Relaxed point defects in Ho2ZnTe2S2O14 (P-1)

Each is one defect in a periodic cell, named by the atoms that it adds and removes. Nearby atoms may have rearranged, and its site needn't be the most stable one. Unless it was free, the lattice is the bulk crystal's, which may come from another functional.

S in place of one Ho atom (Ho7O56S9Te8Zn4, charge +1), loosely relaxed in r2SCAN:
84
Lattice="5.8618 7.7416 -0.0058 -6.9189 4.4245 -6.9795 -8.1479 3.351 6.9398" pbc="T T T"
O -5.25 4.434 -5.811
O -2.035 11.541 -5.331
O -3.52 7.471 -5.222
O -7.028 6.343 -4.223
O -1.563 6.405 -4.191
O 0.858 10.124 -4.197
O -4.382 9.967 -4.03
Ho -6.419 4.208 -3.711
Ho -5.726 11.91 -3.63
Ho 0.039 8.124 -3.434
S -4.951 8.86 -3.187
O -4.674 5.448 -2.878
O -9.952 5.818 -2.869
O -1.331 9.965 -2.801
O -6.091 9.692 -2.496
O -7.322 12.36 -2.092
O -7.882 4.81 -2.012
O -2.496 4.793 -1.988
O -3.807 8.599 -1.989
S -9.304 5.055 -1.756
S 1.166 5.052 -1.801
O -8.788 8.325 -1.78
S -3.949 4.875 -1.742
O 1.517 8.419 -1.712
O -4.187 11.526 -1.745
O -4.466 3.492 -1.552
O -11.553 7.847 -1.259
O -1.178 7.857 -1.263
Te -2.137 9.466 -1.211
Te -2.932 1.721 -1.059
O -6.3 7.516 -0.867
O 3.992 7.648 -0.84
Te -7.397 9.027 -0.778
O -8.728 13.624 -0.602
O -4.165 5.67 -0.528
O -9.445 5.776 -0.49
O 1.004 5.779 -0.534
Zn 0.082 0.222 -0.017
Zn -4.537 7.642 0
Zn -10.008 7.738 -0.009
Zn 0.495 7.73 0.006
O -10.005 9.771 0.338
O -0.492 2.146 0.39
O -4.996 9.714 0.471
O 0.133 9.739 0.461
Te 3.484 6.414 0.665
O -8.129 7.833 0.929
Te -7.067 6.168 1.01
O -2.95 7.653 1.147
Te -6.506 13.939 1.107
Te -1.838 6.068 1.161
O 2.198 7.646 1.244
S -10.269 10.547 1.579
O -9.424 11.767 1.599
O -4.335 11.751 1.633
S -5.78 2.771 1.717
S -0.695 2.78 1.724
O -4.934 3.964 1.671
S -5.115 10.505 1.701
O -0.118 4.12 1.755
O -10.826 7.095 1.753
O -5.623 7.063 1.79
O -0.367 7.059 1.784
O -2.168 2.908 1.923
O -6.533 10.804 1.943
O -1.321 10.888 1.945
O -8.033 5.777 2.605
O -2.632 5.655 2.802
O 0.63 9.711 2.844
O -4.521 9.764 2.856
Ho -4.049 7.435 3.312
Ho -9.283 7.505 3.319
Ho -2.829 11.503 3.482
Ho -3.448 3.703 3.598
O -7.58 9.187 4.015
O -2.29 9.21 4.001
O -4.892 5.473 4.141
O -10.101 5.348 4.314
O -5.547 8.169 4.928
O -7.23 4.127 5.145
O -7.722 7.136 5.133
O -2.693 7.253 5.232
S -1.781 8.401 5.15
Te -5.673 5.018 5.777

S in place of one Ho atom (Ho7O56S9Te8Zn4, charge +2, atomic moments summing to 0.8 μB), relaxed in r2SCAN:
84
Lattice="5.8618 7.7416 -0.0058 -6.9189 4.4245 -6.9795 -8.1479 3.351 6.9398" pbc="T T T"
O -5.226 4.415 -5.786
O -1.99 11.535 -5.34
O -1.382 8.431 -5.222
O -3.585 7.391 -5.108
O -7.007 6.346 -4.209
O 0.854 10.094 -4.183
O -1.562 6.379 -4.128
O -4.162 10.009 -4.025
Ho -6.415 4.204 -3.687
Ho -5.735 11.926 -3.662
Ho 0.074 8.087 -3.422
S -4.772 8.998 -3.136
O -9.991 5.829 -2.888
O -4.659 5.41 -2.844
O -6.032 9.632 -2.628
O -1.143 9.959 -2.563
O -3.841 8.542 -2.056
O -7.319 12.356 -2.124
O -7.964 4.74 -2.037
O -2.478 4.79 -1.934
S -3.511 12.787 -1.77
S -3.933 4.858 -1.699
O -8.839 8.339 -1.729
O 1.557 8.398 -1.693
O -4.315 11.555 -1.737
O -4.431 3.468 -1.495
O -11.568 7.856 -1.295
O -1.099 7.759 -1.193
Te -2.905 1.72 -1.031
Te -1.866 9.431 -0.954
O -6.325 7.52 -0.859
O 4.055 7.653 -0.866
Te -7.469 8.99 -0.666
O -8.724 13.592 -0.606
O -4.162 5.665 -0.495
O 1.049 5.662 -0.518
O -9.463 5.786 -0.506
Zn 0.139 0.25 0
Zn -4.561 7.629 0.024
Zn 0.619 7.58 -0.021
Zn -10.088 7.743 -0.001
O -0.473 2.15 0.401
O -0.034 9.708 0.374
O -10.041 9.792 0.408
O -4.99 9.697 0.462
Te 3.574 6.394 0.612
O -8.141 7.843 0.925
Te -7.073 6.141 1.004
Te -1.815 6.052 1.123
O -2.91 7.662 1.095
Te -6.504 13.907 1.125
O 2.255 7.61 1.213
O -4.976 3.911 1.572
O -4.362 11.743 1.636
S -0.669 2.786 1.736
O -0.332 7.031 1.743
S -10.322 10.525 1.674
S -5.126 10.487 1.691
S 0.008 10.502 1.672
O -0.09 4.122 1.769
O -5.633 7.043 1.778
O -10.82 7.071 1.763
O -2.146 2.914 1.932
O -6.555 10.762 1.921
O -1.381 10.887 1.92
O -8.052 5.771 2.583
O 0.567 9.645 2.733
O -2.62 5.658 2.768
O -4.53 9.75 2.848
Ho -4.024 7.433 3.291
Ho -9.303 7.482 3.351
Ho -2.875 11.489 3.517
Ho -3.417 3.717 3.596
O -7.556 9.154 4.038
O -2.305 9.198 3.996
O -4.895 5.457 4.073
O -10.107 5.365 4.326
O -5.505 8.128 4.906
O -7.235 4.122 5.126
O -7.667 7.066 5.089
S -6.939 8.339 5.126
S -1.78 8.381 5.138
O -2.68 7.223 5.214
Te -5.679 5.031 5.718
